Relaxed structures from a DFT study of these cases:
- an O vacancy with added H and F near the interface of amorphous SiO2 on amorphous InGaZnO4 (model 2)
- an O vacancy near the interface of amorphous SiO2 on amorphous InGaZnO4 (model 2)

They can include metastable forms and reference structures, such as a clean host or a free molecule. Learned potentials proposed many of the starting structures, and made any amorphous part.

A periodic cell (FGa20HIn20O149Si35Zn20, charge +1, net moment 1 μB), relaxed in r2SCAN:
246
Lattice="11 0 0 0 11 0 0 0 26.7144" pbc="T T T"
In 10.99 9.035 0.041
In 8.415 5.798 0.084
Zn 9.027 1.162 0.223
O 6.991 1.46 0.156
O 3.528 9.045 0.152
O 7.252 3.962 0.532
Zn 10.737 3.516 0.598
O 6.716 6.91 0.736
Zn 5.882 0.168 0.929
O 6.785 9.483 0.896
O 9.741 10.544 0.981
Ga 2.543 10.516 1.087
Zn 2.656 7.558 1.225
O 9.727 7.8 1.265
Zn 2.366 2.55 1.705
O 3.949 6.237 1.683
O 4.225 0.064 1.77
O 9.555 2.414 1.794
O 1.438 9.176 1.801
O 1.032 4.079 2.001
O 1.619 0.85 2.142
O 9.083 5.331 2.091
In 8.489 9.225 2.239
Zn 10.708 6.566 2.335
Zn 10.566 0.722 2.427
In 7.896 3.446 2.565
In 5.714 6.669 2.572
O 3.503 3.312 3.003
O 1.48 6.838 2.952
In 2.826 5.241 3.17
O 6.608 2.017 3.363
O 7.458 7.652 3.446
Ga 4.558 10.273 3.433
O 8.939 10.809 3.527
O 6.747 5.078 3.631
Ga 1.629 8.602 3.62
O 3.536 8.763 3.702
In 0.05 3.602 3.763
Ga 8.486 5.997 3.815
O 6.351 10.192 3.761
Zn 4.823 2.395 4.009
Zn 1.915 0.826 4.214
O 0.166 1.641 4.263
Ga 7.373 0.661 4.382
O 9.144 4.075 4.396
O 4.428 6.257 4.414
O 10.048 6.771 4.409
O 3.846 0.633 4.466
O 0.911 10.018 4.608
Zn 10.086 0.1 5.135
O 1.535 4.64 5.083
Zn 6.871 8.688 5.1
Ga 5.738 5.164 5.308
Ga 3.716 7.717 5.441
O 1.797 7.797 5.548
O 8.604 1.324 5.643
O 4.593 3.644 5.629
O 5.013 9.016 5.983
Ga 2.768 3.618 6.119
In 0.265 6.35 6.056
O 6.645 6.743 6.132
O 8.269 9.582 6.118
O 6.135 0.983 6.238
O 2.391 1.797 6.31
In 9.006 3.222 6.377
O 7.065 4.25 6.393
In 4.27 0.083 6.483
Ga 1.077 9.482 6.45
O 10.967 10.966 6.926
O 3.961 6.676 7.037
Zn 6.078 2.739 7.146
O 9.578 5.309 7.097
Zn 7.806 0.379 7.265
Ga 7.762 5.807 7.302
O 2.663 9.919 7.273
Ga 0.887 1.471 7.384
O 10.83 2.967 7.43
O 10.854 8.323 7.442
Zn 5.559 7.754 7.482
Ga 9.037 8.85 7.576
O 2.758 4.088 7.903
O 7.992 2.256 8.158
O 1.073 6.124 8.202
Ga 2.962 5.914 8.34
O 8.208 7.393 8.355
Zn 10.934 4.558 8.5
O 4.441 0.591 8.61
Zn 3.368 2.467 8.832
O 8.319 10.117 8.799
O 5.356 3.165 8.918
O 1.69 1.438 9.068
O 7.291 5.184 9.077
O 5.374 8.66 9.102
In 3.546 9.695 9.148
Ga 0.642 7.827 9.211
O 2.554 7.801 9.614
Ga 8.678 2.713 9.779
O 4.141 5.737 9.815
Ga 8.741 6.206 9.814
Ga 5.698 4.721 9.868
O 0.454 9.604 10.014
Zn 9.748 10.552 10.047
In 5.623 1.439 10.17
O 9.985 1.483 10.193
O 9.619 4.372 10.169
O 10.315 7.114 10.271
In 7.007 8.966 10.301
Ga 0.724 1.823 10.519
O 3.748 2.351 10.865
F 1.212 3.649 11.01
H 3.356 0.554 11.149
O 7.441 2.185 11.103
Ga 3.652 7.062 11.139
O 7.826 7.089 11.181
O 3.343 10.565 11.151
O 6.042 10.671 11.235
O 8.679 9.719 11.572
Ga 3.163 3.804 11.738
O 5.825 4.689 11.736
In 1.4 9.939 11.806
O 5.226 7.872 11.936
Zn 10.337 4.66 12.004
O 0.998 1.03 12.123
O 3.019 5.603 12.246
In 9.591 7.919 12.286
O 2.639 8.207 12.327
In 7.509 0.329 12.532
Zn 6.961 3.388 12.649
In 6.633 6.396 12.77
O 10.735 6.274 12.869
In 4.301 9.546 12.958
Zn 1.42 6.966 13.235
O 8.174 4.716 13.45
O 0.257 9.001 13.406
O 6.178 1.898 13.524
O 2.77 3.318 13.456
O 10.392 3.443 13.637
O 8.98 0.724 13.826
In 1.018 2.091 13.887
O 8.113 7.557 13.851
O 2.43 10.412 13.856
O 5.677 10.521 14.144
In 3.459 5.058 14.333
O 5.295 6.184 14.441
Si 9.202 4.088 14.588
Si 1.112 9.82 14.566
Si 5.623 1.03 14.78
O 0.161 0.067 15.012
O 2.144 6.478 15.125
Si 9.509 10.998 15.136
O 4.144 1.479 15.268
O 8.931 9.512 15.32
O 8.287 3.046 15.423
Si 8.146 8.114 15.373
O 4.013 8.212 15.567
O 1.658 2.508 15.732
Si 5.301 7.219 15.727
O 9.857 5.028 15.751
O 6.581 8.159 15.827
O 1.42 8.892 15.839
O 6.599 1.175 16.074
Si 2.521 7.746 16.095
Si 3.176 2.399 16.168
O 3.909 3.959 16.191
O 9.19 0.808 16.486
Si 7.992 1.883 16.509
O 8.872 7.249 16.504
O 5.08 6.219 16.977
Si 9.403 5.848 17.086
Si 4.657 4.739 17.471
O 3.161 1.927 17.692
O 2.62 7.506 17.665
O 5.928 3.896 17.904
O 8.233 5.088 17.901
O 8.002 2.451 18.014
O 10.568 6.174 18.156
O 0.744 0.774 18.414
Si 7.419 3.853 18.545
O 3.62 4.836 18.672
Si 2.007 1.763 18.81
Si 2.593 7.917 19.238
O 1.393 3.187 19.261
O 9.856 9.771 19.255
O 3.011 9.453 19.489
Si 10.849 0.041 19.571
Si 10.856 6.552 19.719
O 1.127 7.542 19.769
O 2.877 1.082 19.995
O 3.64 7.031 20.069
O 7.406 3.887 20.15
Si 3.791 5.437 20.182
O 9.925 1.132 20.356
O 9.681 7.423 20.433
O 0.131 5.152 20.505
Si 9.277 8.986 20.605
O 0.955 10.487 20.63
Si 2.553 10.602 20.552
Si 1.251 3.984 20.667
O 5.264 5.215 20.72
O 7.685 9.046 20.96
O 2.652 4.714 21.056
Si 6.505 4.447 21.384
Si 9.383 0.588 21.796
O 0.962 2.853 21.782
O 9.81 9.975 21.835
O 7.76 0.54 21.881
O 3.174 10.492 22.009
O 5.885 3.236 22.248
Si 7.225 10.016 22.213
O 7.33 5.489 22.264
O 5.633 9.882 22.306
O 10.024 1.51 22.952
Si 4.398 10.617 23.032
Si 0.447 2.26 23.185
O 4.883 1.108 23.401
O 9.614 4.994 23.398
O 8.815 7.416 23.361
Si 8.258 5.893 23.522
Si 5.317 2.637 23.618
O 7.826 9.741 23.703
O 1.38 1.217 24.024
O 3.963 3.377 24.18
O 0.466 3.481 24.228
O 0.937 6.011 24.272
Si 8.864 8.682 24.372
O 3.894 9.927 24.392
Si 10.774 4.899 24.493
O 6.47 2.836 24.753
O 3.207 7.357 24.8
O 10.303 9.194 24.822
O 7.558 5.651 24.928
Si 2.05 6.379 25.387
O 5.578 8.311 25.444
Si 3.999 8.658 25.374
Si 1.212 1.269 25.65
Si 3.469 3.533 25.71
O 8.161 8.2 25.784
O 2.75 4.965 25.912
O 10.237 4.915 26.046
O 10.794 1.833 26.198
O 2.39 2.364 26.248
O 1.536 10.806 26.252
Si 6.376 2.922 26.372
Si 6.736 8.252 26.535
O 1.294 7.152 26.592
O 4.766 3.191 26.669

A periodic cell (FGa20HIn20O149Si35Zn20, charge +2), relaxed in r2SCAN:
246
Lattice="11 0 0 0 11 0 0 0 26.7144" pbc="T T T"
In 10.987 9.04 0.032
In 8.41 5.798 0.072
Zn 9.03 1.17 0.221
O 6.996 1.469 0.174
O 3.529 9.048 0.153
O 7.252 3.968 0.545
Zn 10.745 3.524 0.585
O 6.717 6.909 0.738
Zn 5.875 0.16 0.902
O 6.78 9.479 0.898
O 9.738 10.551 0.983
Ga 2.544 10.515 1.082
Zn 2.659 7.561 1.218
O 9.732 7.812 1.272
Zn 2.376 2.551 1.685
O 3.945 6.237 1.692
O 4.227 0.067 1.771
O 9.58 2.428 1.818
O 1.443 9.176 1.807
O 1.045 4.09 1.994
O 1.623 0.854 2.144
O 9.092 5.338 2.093
In 8.486 9.229 2.232
Zn 10.717 6.569 2.318
Zn 10.576 0.716 2.418
In 7.902 3.45 2.565
In 5.717 6.665 2.567
O 3.476 3.297 3.032
O 1.474 6.836 2.971
In 2.818 5.237 3.165
O 6.619 2.029 3.387
O 7.455 7.653 3.449
Ga 4.562 10.271 3.428
O 8.948 10.802 3.535
O 6.756 5.08 3.632
Ga 1.633 8.603 3.618
In 0.041 3.583 3.728
O 3.54 8.761 3.716
Ga 8.495 6.007 3.809
O 6.354 10.191 3.766
Zn 4.823 2.386 3.998
Zn 1.926 0.825 4.2
O 0.18 1.639 4.28
Ga 7.384 0.655 4.377
O 9.159 4.076 4.403
O 4.431 6.248 4.419
O 10.043 6.784 4.427
O 3.851 0.625 4.473
O 0.929 10.013 4.623
Zn 10.108 0.1 5.133
O 1.524 4.628 5.097
Zn 6.872 8.688 5.096
Ga 5.747 5.161 5.3
Ga 3.719 7.708 5.442
O 8.614 1.313 5.647
O 4.601 3.64 5.636
O 1.8 7.788 5.565
In 0.275 6.338 6.045
O 5.016 9.005 5.995
Ga 2.771 3.61 6.121
O 6.65 6.735 6.139
O 8.266 9.567 6.13
O 6.138 0.957 6.239
O 2.408 1.79 6.331
In 9.018 3.21 6.372
O 7.083 4.246 6.385
In 4.263 0.07 6.487
Ga 1.093 9.473 6.463
O 10.981 10.956 6.934
O 3.957 6.667 7.045
Zn 6.069 2.728 7.079
O 9.594 5.301 7.097
Zn 7.818 0.362 7.257
Ga 7.78 5.802 7.29
O 2.673 9.897 7.308
Ga 0.901 1.46 7.397
O 10.819 2.94 7.462
Zn 5.559 7.739 7.478
O 10.868 8.319 7.463
Ga 9.055 8.835 7.573
O 2.737 4.087 7.908
O 7.979 2.231 8.161
O 1.076 6.13 8.226
Ga 2.959 5.907 8.345
O 8.222 7.379 8.364
Zn 10.962 4.548 8.491
O 4.452 0.559 8.607
O 5.337 3.165 8.844
O 8.348 10.099 8.8
Zn 3.354 2.483 8.874
O 1.706 1.429 9.082
O 7.283 5.176 9.068
O 5.385 8.598 9.124
Ga 0.643 7.824 9.233
In 3.585 9.676 9.174
O 2.557 7.803 9.655
Ga 8.705 2.702 9.76
Ga 5.685 4.71 9.787
O 4.149 5.738 9.812
Ga 8.744 6.181 9.816
O 0.457 9.592 10.046
In 5.682 1.443 10.087
O 9.611 4.382 10.124
Zn 9.757 10.548 10.067
O 9.998 1.471 10.198
O 10.303 7.111 10.286
In 7.046 8.944 10.262
Ga 0.736 1.843 10.525
O 3.843 2.336 10.863
F 1.071 3.626 11.035
O 7.447 2.222 11.073
O 6.123 10.684 11.106
H 3.452 0.475 11.205
Ga 3.632 7.043 11.172
O 7.786 7.029 11.181
O 3.401 10.491 11.201
O 8.677 9.674 11.569
O 5.668 4.556 11.719
Ga 3.739 3.843 11.85
In 1.424 9.937 11.817
Zn 10.465 4.656 11.922
O 5.202 7.847 11.991
O 1.027 1.019 12.113
O 3.089 5.581 12.274
In 9.568 7.892 12.293
O 2.605 8.173 12.367
In 7.458 0.283 12.526
Zn 7.012 3.348 12.644
In 6.606 6.368 12.787
O 10.718 6.257 12.87
In 4.233 9.429 13.117
Zn 1.358 7.004 13.298
O 2.987 3.294 13.445
O 8.129 4.728 13.412
O 0.244 8.991 13.407
O 6.117 1.902 13.472
O 10.4 3.48 13.593
O 8.934 0.74 13.778
In 1.104 2.185 13.785
O 8.088 7.544 13.847
O 2.412 10.397 13.872
O 5.672 10.531 14.094
In 3.384 5.081 14.386
O 5.277 6.159 14.446
Si 9.204 4.122 14.541
Si 1.071 9.836 14.573
Si 5.597 1.043 14.75
O 0.129 0.091 14.973
Si 9.481 0.025 15.092
O 2.088 6.499 15.164
O 4.121 1.45 15.274
O 8.896 9.536 15.264
O 8.294 3.068 15.37
Si 8.124 8.134 15.359
O 3.988 8.211 15.491
O 1.668 2.604 15.644
O 9.83 5.08 15.703
Si 5.284 7.216 15.714
O 6.551 8.174 15.797
O 1.393 8.918 15.851
O 6.591 1.211 16.022
Si 3.165 2.416 16.144
Si 2.501 7.78 16.108
O 3.912 3.966 16.197
O 9.166 0.828 16.444
Si 7.984 1.917 16.468
O 8.851 7.287 16.5
O 5.039 6.245 16.973
Si 9.391 5.878 17.064
Si 4.642 4.756 17.482
O 3.091 1.929 17.655
O 2.665 7.568 17.668
O 5.922 3.929 17.903
O 8.226 5.11 17.876
O 7.993 2.481 17.972
O 10.564 6.194 18.127
O 0.706 0.786 18.41
Si 7.418 3.876 18.533
O 3.599 4.851 18.674
Si 1.967 1.775 18.804
O 1.365 3.201 19.254
Si 2.6 7.94 19.257
O 9.836 9.781 19.255
O 3.019 9.47 19.524
Si 10.825 0.051 19.577
Si 10.848 6.567 19.698
O 1.121 7.556 19.739
O 2.858 1.103 19.976
O 7.407 3.901 20.137
O 3.631 7.034 20.084
Si 3.776 5.439 20.192
O 9.903 1.139 20.366
O 9.671 7.431 20.414
O 0.117 5.17 20.487
Si 9.261 8.991 20.603
O 0.944 10.504 20.628
Si 2.541 10.632 20.563
Si 1.228 3.995 20.663
O 5.25 5.199 20.719
O 7.669 9.046 20.962
O 2.632 4.716 21.058
Si 6.504 4.449 21.378
Si 9.366 0.589 21.805
O 0.933 2.867 21.78
O 9.797 9.976 21.835
O 7.744 0.539 21.891
O 3.159 10.553 22.022
Si 7.206 10.014 22.214
O 5.903 3.233 22.251
O 7.324 5.498 22.255
O 5.613 9.884 22.302
O 10.012 1.507 22.963
Si 4.392 10.632 23.039
Si 0.433 2.264 23.185
O 4.904 1.109 23.431
O 9.606 4.991 23.397
O 8.818 7.415 23.362
Si 8.252 5.894 23.516
Si 5.332 2.642 23.623
O 7.805 9.732 23.705
O 1.373 1.223 24.024
O 3.975 3.384 24.182
O 0.457 3.481 24.235
O 0.93 6.013 24.275
Si 8.857 8.684 24.368
O 3.885 9.928 24.392
Si 10.767 4.901 24.489
O 6.48 2.847 24.765
O 3.201 7.358 24.807
O 10.291 9.208 24.822
O 7.548 5.653 24.922
Si 2.044 6.378 25.389
O 5.574 8.311 25.445
Si 3.995 8.66 25.37
Si 1.21 1.271 25.647
Si 3.473 3.537 25.707
O 8.161 8.196 25.787
O 2.746 4.965 25.915
O 10.232 4.921 26.046
O 10.796 1.836 26.21
O 2.393 2.364 26.249
O 1.53 10.808 26.255
Si 6.376 2.929 26.38
Si 6.734 8.249 26.532
O 1.289 7.149 26.599
O 4.766 3.195 26.678

A periodic cell (FGa20HIn20O149Si35Zn20, charge +1, net moment 1 μB), relaxed in r2SCAN:
246
Lattice="11 0 0 0 11 0 0 0 26.7144" pbc="T T T"
In 10.98 9.032 0.037
In 8.409 5.8 0.086
O 3.516 9.042 0.146
Zn 9.021 1.158 0.219
O 6.986 1.46 0.152
O 7.245 3.963 0.535
Zn 10.727 3.513 0.598
O 6.708 6.911 0.735
Zn 5.876 0.17 0.929
O 6.776 9.483 0.894
O 9.732 10.539 0.983
Ga 2.534 10.512 1.083
Zn 2.647 7.555 1.221
O 9.716 7.794 1.26
Zn 2.358 2.548 1.697
O 3.941 6.236 1.682
O 4.217 0.058 1.765
O 9.546 2.408 1.791
O 1.427 9.172 1.798
O 1.024 4.076 1.999
O 1.611 0.848 2.136
O 9.078 5.326 2.091
In 8.478 9.22 2.239
Zn 10.699 6.562 2.332
Zn 10.556 0.718 2.426
In 7.889 3.438 2.565
In 5.707 6.664 2.569
O 1.47 6.833 2.95
O 3.501 3.312 2.988
In 2.818 5.238 3.168
O 6.598 2.009 3.359
O 7.45 7.645 3.448
Ga 4.547 10.266 3.428
O 8.927 10.799 3.533
O 6.739 5.072 3.629
Ga 1.615 8.598 3.617
O 3.521 8.759 3.703
In 0.044 3.599 3.763
Ga 8.479 5.991 3.814
O 6.339 10.181 3.756
Zn 4.81 2.389 3.997
Zn 1.905 0.819 4.208
O 0.158 1.636 4.257
Ga 7.355 0.652 4.387
O 9.137 4.066 4.394
O 4.42 6.254 4.413
O 10.04 6.764 4.408
O 3.834 0.627 4.458
O 0.897 10.012 4.606
Zn 10.082 0.102 5.133
O 1.53 4.633 5.084
Zn 6.858 8.684 5.099
Ga 5.729 5.16 5.304
Ga 3.702 7.713 5.44
O 1.78 7.792 5.547
O 8.597 1.315 5.642
O 4.584 3.638 5.623
O 5 9.009 5.983
Ga 2.763 3.616 6.131
In 0.254 6.341 6.056
O 6.637 6.735 6.136
O 8.245 9.568 6.14
O 6.13 0.962 6.211
O 2.39 1.794 6.311
In 9 3.21 6.376
O 7.058 4.242 6.387
Ga 1.057 9.473 6.45
In 4.253 0.08 6.476
O 10.961 10.965 6.926
O 3.945 6.673 7.035
Zn 6.063 2.718 7.103
O 9.568 5.295 7.089
Zn 7.8 0.36 7.265
Ga 7.758 5.797 7.297
O 2.645 9.912 7.267
Ga 0.892 1.462 7.391
O 10.826 2.953 7.425
Zn 5.546 7.747 7.478
O 10.834 8.32 7.451
Ga 9.014 8.834 7.598
O 2.749 4.099 7.911
O 7.978 2.233 8.151
O 1.05 6.118 8.193
Ga 2.943 5.932 8.352
O 8.196 7.366 8.376
Zn 10.936 4.541 8.495
O 4.45 0.553 8.595
O 8.293 10.095 8.823
Zn 3.353 2.495 8.878
O 5.339 3.133 8.872
O 1.7 1.442 9.073
O 7.284 5.152 9.074
O 5.359 8.63 9.111
In 3.533 9.671 9.131
Ga 0.624 7.813 9.217
O 2.544 7.765 9.6
Ga 8.685 2.685 9.767
Ga 5.684 4.692 9.793
O 4.162 5.739 9.803
Ga 8.739 6.163 9.822
O 0.437 9.578 10.036
In 5.64 1.39 10.132
O 9.605 4.36 10.137
Zn 9.73 10.531 10.062
O 9.99 1.456 10.17
O 10.303 7.087 10.278
In 6.982 8.904 10.332
Ga 0.719 1.855 10.515
O 3.812 2.329 10.879
F 1.083 3.637 11.027
H 3.353 0.576 11.101
O 7.436 2.152 11.084
Ga 3.666 7.056 11.147
O 3.326 10.584 11.109
O 7.814 7.005 11.207
O 6.009 10.627 11.268
O 8.655 9.671 11.585
O 5.667 4.538 11.729
In 1.405 9.958 11.808
Ga 3.735 3.856 11.854
Zn 10.495 4.679 11.922
O 5.27 7.854 11.927
O 0.997 1.038 12.11
O 3.106 5.614 12.273
In 9.591 7.888 12.293
O 2.678 8.239 12.303
In 7.485 0.282 12.56
Zn 7.013 3.339 12.636
In 6.626 6.363 12.812
O 10.78 6.28 12.863
In 4.348 9.596 12.883
Zn 1.426 7.062 13.258
O 8.131 4.717 13.431
O 0.308 8.991 13.435
O 6.156 1.899 13.514
O 2.994 3.324 13.46
O 10.416 3.494 13.598
O 8.981 0.745 13.796
In 1.122 2.2 13.782
O 2.467 10.438 13.829
O 8.127 7.538 13.87
O 5.702 10.525 14.152
In 3.403 5.123 14.385
Si 9.217 4.117 14.548
O 5.292 6.201 14.47
Si 1.155 9.87 14.57
Si 5.63 1.039 14.789
O 0.181 0.105 14.977
Si 9.536 0.026 15.103
O 2.117 6.557 15.151
O 4.156 1.469 15.299
O 8.943 9.54 15.276
O 8.325 3.057 15.387
Si 8.172 8.137 15.377
O 4.04 8.232 15.618
O 1.684 2.605 15.651
O 9.84 5.074 15.717
Si 5.323 7.237 15.758
O 6.611 8.168 15.845
O 1.475 8.988 15.875
O 6.623 1.206 16.066
Si 3.183 2.433 16.145
Si 2.538 7.808 16.131
O 3.927 3.984 16.203
O 9.21 0.822 16.461
Si 8.024 1.909 16.486
O 8.92 7.303 16.52
O 5.107 6.234 17.007
Si 9.409 5.875 17.074
Si 4.671 4.752 17.487
O 3.103 1.945 17.66
O 2.617 7.525 17.694
O 5.933 3.895 17.918
O 8.22 5.124 17.874
O 8.04 2.488 17.987
O 10.574 6.159 18.158
O 0.713 0.784 18.408
Si 7.435 3.875 18.534
O 3.621 4.845 18.679
Si 1.976 1.775 18.796
O 1.366 3.197 19.257
Si 2.585 7.923 19.269
O 9.844 9.771 19.254
O 3.008 9.456 19.523
Si 10.829 0.047 19.569
Si 10.848 6.551 19.722
O 1.113 7.548 19.786
O 2.863 1.094 19.968
O 7.423 3.908 20.14
O 3.625 7.027 20.099
Si 3.784 5.433 20.194
O 9.9 1.133 20.355
O 9.663 7.42 20.422
O 0.122 5.157 20.518
Si 9.262 8.984 20.6
O 0.942 10.508 20.629
Si 2.54 10.626 20.556
Si 1.237 3.983 20.67
O 5.259 5.205 20.725
O 7.67 9.044 20.955
O 2.645 4.7 21.06
Si 6.511 4.447 21.378
Si 9.365 0.585 21.796
O 0.947 2.846 21.778
O 9.796 9.972 21.831
O 7.742 0.536 21.881
O 3.16 10.547 22.015
O 5.902 3.226 22.241
Si 7.206 10.012 22.208
O 7.324 5.493 22.265
O 5.613 9.88 22.295
O 10.009 1.505 22.952
Si 4.391 10.627 23.034
Si 0.433 2.254 23.182
O 4.904 1.105 23.419
O 9.605 4.991 23.398
O 8.813 7.416 23.36
Si 8.253 5.894 23.523
Si 5.33 2.639 23.616
O 7.806 9.734 23.698
O 1.368 1.212 24.02
O 3.97 3.378 24.171
O 0.455 3.476 24.224
O 0.929 6.005 24.269
Si 8.853 8.684 24.369
O 3.882 9.924 24.385
Si 10.766 4.895 24.492
O 6.479 2.849 24.752
O 3.199 7.355 24.794
O 10.288 9.203 24.821
O 7.553 5.656 24.93
Si 2.043 6.375 25.382
O 5.569 8.311 25.441
Si 3.989 8.657 25.368
Si 1.205 1.266 25.646
Si 3.467 3.529 25.7
O 8.151 8.203 25.781
O 2.747 4.96 25.903
O 10.23 4.912 26.045
O 10.789 1.83 26.198
O 2.387 2.36 26.237
O 1.528 10.803 26.248
Si 6.373 2.924 26.371
Si 6.727 8.252 26.533
O 1.286 7.147 26.587
O 4.763 3.187 26.662

A periodic cell (FGa20HIn20O149Si35Zn20, charge +2), relaxed in r2SCAN:
246
Lattice="11 0 0 0 11 0 0 0 26.7144" pbc="T T T"
In 10.98 9.026 0.034
In 8.408 5.798 0.08
O 3.519 9.037 0.149
Zn 9.028 1.16 0.218
O 6.994 1.464 0.168
O 7.249 3.961 0.546
Zn 10.741 3.516 0.583
O 6.706 6.902 0.744
Zn 5.869 0.16 0.897
O 6.765 9.472 0.899
O 9.728 10.539 0.984
Ga 2.537 10.502 1.076
Zn 2.653 7.548 1.215
O 9.72 7.797 1.27
Zn 2.373 2.536 1.68
O 3.935 6.223 1.696
O 4.22 0.055 1.765
O 9.58 2.42 1.829
O 1.437 9.164 1.807
O 1.04 4.074 1.992
O 1.611 0.84 2.138
O 9.083 5.324 2.1
In 8.472 9.217 2.23
Zn 10.701 6.563 2.332
Zn 10.566 0.697 2.419
In 7.888 3.435 2.562
In 5.705 6.648 2.574
O 3.471 3.28 3.03
O 1.463 6.823 2.971
In 2.8 5.217 3.158
O 6.609 2.009 3.382
O 7.446 7.636 3.447
Ga 4.554 10.248 3.415
O 8.937 10.786 3.538
O 6.742 5.063 3.64
Ga 1.635 8.585 3.619
In 0.017 3.559 3.714
O 3.538 8.736 3.714
Ga 8.481 5.988 3.816
O 6.343 10.174 3.771
Zn 4.815 2.368 4.003
Zn 1.917 0.8 4.184
O 0.181 1.621 4.291
Ga 7.369 0.642 4.387
O 9.14 4.058 4.405
O 4.41 6.219 4.432
O 10.03 6.766 4.434
O 3.836 0.601 4.465
O 0.923 9.99 4.623
Zn 10.098 0.079 5.13
O 1.504 4.614 5.079
Zn 6.87 8.668 5.093
Ga 5.732 5.132 5.309
Ga 3.708 7.67 5.461
O 4.591 3.612 5.636
O 1.797 7.765 5.575
O 8.61 1.295 5.65
O 5.008 8.972 5.984
Ga 2.759 3.618 6.1
In 0.26 6.315 6.051
O 6.642 6.718 6.133
O 8.253 9.547 6.142
O 6.138 0.939 6.225
O 2.416 1.794 6.358
In 8.994 3.197 6.372
O 7.05 4.222 6.411
In 4.278 0.016 6.457
Ga 1.083 9.453 6.464
O 10.972 10.941 6.929
Zn 6.067 2.69 7.135
O 9.562 5.28 7.1
O 3.967 6.638 7.084
Zn 7.813 0.337 7.259
Ga 7.758 5.789 7.293
O 2.668 9.883 7.299
Ga 0.878 1.454 7.372
O 10.793 2.928 7.464
Zn 5.563 7.734 7.48
O 10.851 8.307 7.465
Ga 9.035 8.819 7.593
O 2.751 4.087 7.886
O 7.956 2.218 8.154
O 1.04 6.095 8.193
Ga 2.928 5.905 8.38
O 8.205 7.359 8.377
Zn 10.919 4.533 8.505
O 4.444 0.583 8.55
Zn 3.352 2.4 8.688
O 8.321 10.083 8.818
O 5.309 3.088 8.931
O 1.675 1.452 9.067
O 7.239 5.178 9.071
O 5.381 8.642 9.094
Ga 0.633 7.797 9.228
In 3.541 9.683 9.178
O 2.563 7.702 9.596
Ga 8.638 2.675 9.775
Ga 5.672 4.673 9.793
Ga 8.732 6.159 9.825
O 4.047 5.577 9.924
O 0.453 9.558 10.048
In 5.585 1.31 10.143
O 9.554 4.356 10.143
Zn 9.759 10.519 10.059
O 9.948 1.459 10.22
O 10.309 7.062 10.278
In 7.012 8.877 10.312
Ga 0.67 1.935 10.465
O 3.775 2.423 10.905
F 1.056 3.74 10.891
O 7.366 2.166 11.067
O 3.436 10.569 11.052
O 7.826 7.008 11.207
Ga 3.64 7.113 11.169
O 6.08 10.61 11.241
H 3.243 1.77 11.401
O 8.667 9.671 11.566
O 5.646 4.558 11.731
In 1.529 10.073 11.742
Ga 3.717 4.088 11.804
Zn 10.482 4.727 11.916
O 5.283 7.852 11.878
O 1.128 1.178 12.042
O 3.051 5.74 12.349
In 9.632 7.929 12.293
O 2.683 8.287 12.326
In 7.506 0.287 12.554
Zn 6.988 3.349 12.648
In 6.635 6.402 12.822
In 4.363 9.671 12.764
O 10.795 6.314 12.87
Zn 1.448 7.098 13.259
O 0.314 9.089 13.336
O 3 3.381 13.362
O 8.122 4.734 13.399
O 6.141 1.887 13.478
O 10.411 3.521 13.573
O 9.008 0.771 13.758
In 1.12 2.228 13.783
O 8.146 7.562 13.85
O 2.47 10.534 13.784
O 5.697 10.525 14.11
In 3.375 5.111 14.436
Si 9.207 4.139 14.529
O 5.282 6.208 14.452
Si 1.163 9.921 14.498
Si 5.622 1.033 14.764
O 0.196 0.159 14.942
Si 9.55 0.053 15.076
O 2.109 6.567 15.157
O 8.958 9.563 15.24
O 4.152 1.485 15.272
O 8.306 3.071 15.348
Si 8.18 8.161 15.361
O 1.728 2.717 15.608
O 4.038 8.248 15.601
O 9.824 5.093 15.698
Si 5.318 7.256 15.737
O 6.613 8.183 15.807
O 1.474 9.011 15.785
O 6.626 1.208 16.03
Si 3.2 2.447 16.144
Si 2.532 7.842 16.11
O 3.965 3.984 16.202
O 9.213 0.851 16.427
Si 8.018 1.927 16.461
O 8.922 7.326 16.504
O 5.109 6.253 16.989
Si 9.411 5.897 17.065
Si 4.688 4.776 17.49
O 3.078 1.929 17.639
O 2.591 7.585 17.676
O 5.944 3.916 17.922
O 8.227 5.14 17.867
O 8.04 2.506 17.96
O 10.579 6.181 18.143
O 0.7 0.791 18.41
Si 7.447 3.89 18.532
O 3.619 4.857 18.662
Si 1.965 1.777 18.798
O 1.367 3.205 19.252
Si 2.583 7.943 19.264
O 9.842 9.777 19.258
O 3.005 9.471 19.535
Si 10.821 0.055 19.578
Si 10.848 6.56 19.715
O 1.118 7.55 19.788
O 2.863 1.106 19.965
O 7.433 3.914 20.138
O 3.637 7.038 20.067
Si 3.783 5.444 20.181
O 9.888 1.139 20.361
O 9.661 7.425 20.416
O 0.112 5.161 20.504
Si 9.259 8.988 20.603
O 0.939 10.528 20.638
Si 2.537 10.642 20.565
Si 1.233 3.995 20.663
O 5.257 5.199 20.711
O 2.638 4.72 21.046
O 7.667 9.045 20.96
Si 6.51 4.449 21.372
Si 9.36 0.587 21.803
O 0.947 2.863 21.781
O 9.793 9.974 21.836
O 7.738 0.536 21.898
O 3.157 10.569 22.024
O 5.906 3.23 22.243
Si 7.202 10.01 22.213
O 7.315 5.498 22.264
O 5.608 9.879 22.3
O 10.012 1.507 22.957
Si 4.391 10.633 23.039
Si 0.434 2.259 23.18
O 4.911 1.106 23.434
O 9.595 4.98 23.402
O 8.817 7.408 23.37
Si 8.245 5.889 23.523
Si 5.336 2.641 23.617
O 7.797 9.724 23.706
O 1.369 1.216 24.022
O 3.975 3.38 24.176
O 0.453 3.473 24.235
O 0.921 6.005 24.273
Si 8.848 8.679 24.372
O 3.883 9.925 24.391
Si 10.759 4.892 24.49
O 6.482 2.85 24.76
O 3.191 7.353 24.799
O 10.281 9.206 24.828
O 7.544 5.65 24.931
Si 2.037 6.37 25.383
O 5.565 8.299 25.445
Si 3.987 8.653 25.365
Si 1.205 1.264 25.645
Si 3.47 3.53 25.701
O 8.151 8.193 25.792
O 2.743 4.958 25.909
O 10.227 4.913 26.049
O 10.791 1.827 26.212
O 2.39 2.356 26.246
O 1.523 10.8 26.252
Si 6.375 2.925 26.375
Si 6.722 8.24 26.534
O 1.284 7.14 26.596
O 4.763 3.187 26.673
